Relaxed point defects in AlCu3K2Te4 (C222)

Each is one defect in a periodic cell, named by the atoms that it adds and removes. Nearby atoms may have rearranged, and its site needn't be the most stable one. Unless it was free, the lattice is the bulk crystal's, which may come from another functional.

One interstitial H atom (Al5Cu15HK10Te20, charge +1), loosely relaxed in r2SCAN:
51
Lattice="-2.9949 -7.4958 5.9607 2.9949 -7.4958 -5.9607 11.9794 0 5.9607" pbc="T T T"
Cu 8.999 -7.422 -2.872
Cu 6.097 -7.58 -2.725
Cu 2.513 -7.98 -2.532
Te 1.605 -5.782 -1.578
K 1.479 -11.298 -1.485
Te 4.473 -9.166 -1.391
Te 7.483 -5.786 -1.429
Cu 0.165 -7.531 -0.203
Cu 12.084 -7.441 -0.089
Al 2.993 -7.435 0.042
Cu 5.901 -7.408 -0.002
Al 8.974 -7.449 0.014
H 2.625 -13.589 0.327
Te 10.541 -5.861 1.444
K 4.498 -11.188 1.541
Te 13.372 -9.181 1.462
Te 1.49 -9.105 1.476
Te 7.452 -9.043 1.462
Te 4.457 -5.765 1.475
K 7.521 -3.685 1.511
K 1.496 -3.613 1.477
Te 4.531 -1.537 1.52
Te 1.38 -13.602 1.638
Cu 3.037 -7.484 2.88
Cu 9.006 -7.456 2.908
Cu 5.954 -7.407 2.92
Cu 0.02 -7.475 2.998
Cu 11.921 -7.476 3.059
Te 10.541 -13.321 4.406
Te 1.574 -5.807 4.41
K 10.471 -3.821 4.423
K 7.474 -11.166 4.492
K 1.538 -11.097 4.511
Te -1.547 -9.076 4.485
Te 10.42 -9.096 4.478
Te 4.495 -9.027 4.486
Te 7.505 -5.857 4.46
K 4.547 -3.716 4.5
Te 7.474 -1.577 4.507
Cu 0.281 -7.632 5.669
Al 11.809 -0.068 5.915
Al 8.953 -7.473 5.976
Al 3.036 -7.422 5.977
Cu 5.993 -7.42 6.003
Te 10.594 -5.893 7.337
K 10.455 -11.138 7.399
K 7.458 -3.772 7.409
Te 7.463 -9.054 7.492
Te 4.457 -5.793 7.467
Cu 9.087 -7.432 8.834
Cu 5.897 -7.436 8.955

One interstitial H atom (Al5Cu15HK10Te20, charge -1), loosely relaxed in r2SCAN:
51
Lattice="-2.9949 -7.4958 5.9607 2.9949 -7.4958 -5.9607 11.9794 0 5.9607" pbc="T T T"
Cu 2.907 -7.494 -2.944
Te 7.54 -5.907 -1.473
K 4.501 -3.77 -1.463
K 1.574 -11.287 -1.38
Te 1.435 -5.859 -1.412
Te 4.428 -8.957 -1.34
Cu 12.077 -7.604 -0.057
Cu 0.04 -7.553 0.012
Al 14.898 -7.573 0.118
Al 2.879 -7.497 0.107
Cu 6.137 -7.46 0.125
Al 8.913 -7.543 0.057
H 4.735 -13.309 1.233
Te 10.523 -5.97 1.438
Te 4.477 -5.815 1.436
K 7.441 -3.692 1.427
Te 1.433 -13.445 1.508
K 10.468 -11.279 1.541
Te 4.464 -1.719 1.517
K 4.471 -10.858 1.627
Te 1.371 -9.187 1.564
Te 13.392 -9.179 1.602
Te 7.494 -9.123 1.632
K 1.453 -3.653 1.577
Cu 3.822 -14.261 2.136
Cu 3.041 -7.54 2.738
Cu -0.282 -7.642 2.978
Cu 5.779 -7.532 3.01
Cu 9.162 -7.535 3.028
Cu 11.906 -7.531 3.15
Te 1.413 -5.97 4.212
Te 7.518 -5.892 4.337
Te 10.536 -13.451 4.499
K 7.423 -11.307 4.477
K 10.409 -3.824 4.513
Te -1.67 -9.222 4.561
Te 10.43 -9.203 4.594
K 4.367 -3.827 4.56
Te 7.4 -1.714 4.587
Te 4.251 -8.869 4.672
Cu -0.001 -7.628 5.767
Cu 6.229 -7.584 5.824
Al 8.85 -7.555 5.935
Al 2.619 -7.05 6.294
Te 10.357 -5.975 7.399
K 10.447 -11.338 7.489
Te 7.445 -9.246 7.466
Te 4.756 -6 7.452
Cu 3.213 -7.633 8.864
Cu 8.928 -7.622 8.894
Cu 6.025 -7.674 9.123

One interstitial H atom (Al5Cu15HK10Te20, atomic moments summing to 0.6 μB), loosely relaxed in r2SCAN:
51
Lattice="-2.9949 -7.4958 5.9607 2.9949 -7.4958 -5.9607 11.9794 0 5.9607" pbc="T T T"
Cu 3.063 -7.557 -2.769
Cu 5.837 -7.489 -2.753
Cu 8.583 -7.351 -2.593
K 1.495 -11.228 -1.423
Te 4.471 -9.255 -1.351
Te 1.521 -5.883 -1.443
K 4.405 -3.639 -1.369
Te 7.141 -5.892 -1.05
Al 2.984 -7.514 0.058
Al 8.962 -7.456 0.102
Cu 12.212 -7.43 0.083
Cu 5.673 -7.665 0.344
Te 10.577 -5.826 1.442
Te 7.532 -9.197 1.519
Te 1.484 -9.115 1.523
Te 13.577 -9.131 1.519
K 1.513 -3.734 1.515
K 7.48 -3.512 1.547
Te 4.479 -1.409 1.52
Te 1.43 -13.377 1.615
K 4.525 -11.539 1.669
Te 4.334 -5.915 1.703
H 6.185 -13.475 2.762
Cu 9.162 -7.549 2.787
Cu 12.038 -7.498 2.938
Cu 6.038 -7.562 2.979
Cu 0.012 -7.469 3.013
Cu 2.794 -7.55 3.235
K 7.484 -11.567 4.312
Te 7.658 -5.9 4.315
Te 10.604 -13.368 4.425
Te 4.491 -9.2 4.427
Te -1.533 -9.123 4.429
Te 10.54 -9.132 4.422
Te 7.532 -1.382 4.434
K 10.514 -3.72 4.466
K 4.578 -3.612 4.462
Te 1.424 -5.82 4.582
Cu 6.343 -7.71 5.619
Al 3.05 -7.486 5.879
Al 9.07 -7.509 5.908
Cu -0.238 -7.421 5.919
Al -2.953 -7.492 5.976
Cu 11.952 -7.51 5.968
Te 4.844 -5.995 7.107
Te 7.603 -9.249 7.315
K 7.584 -3.644 7.331
K 10.538 -11.273 7.404
Te 10.488 -5.86 7.43
Cu 6.281 -7.504 8.781
Cu 8.96 -7.534 8.785
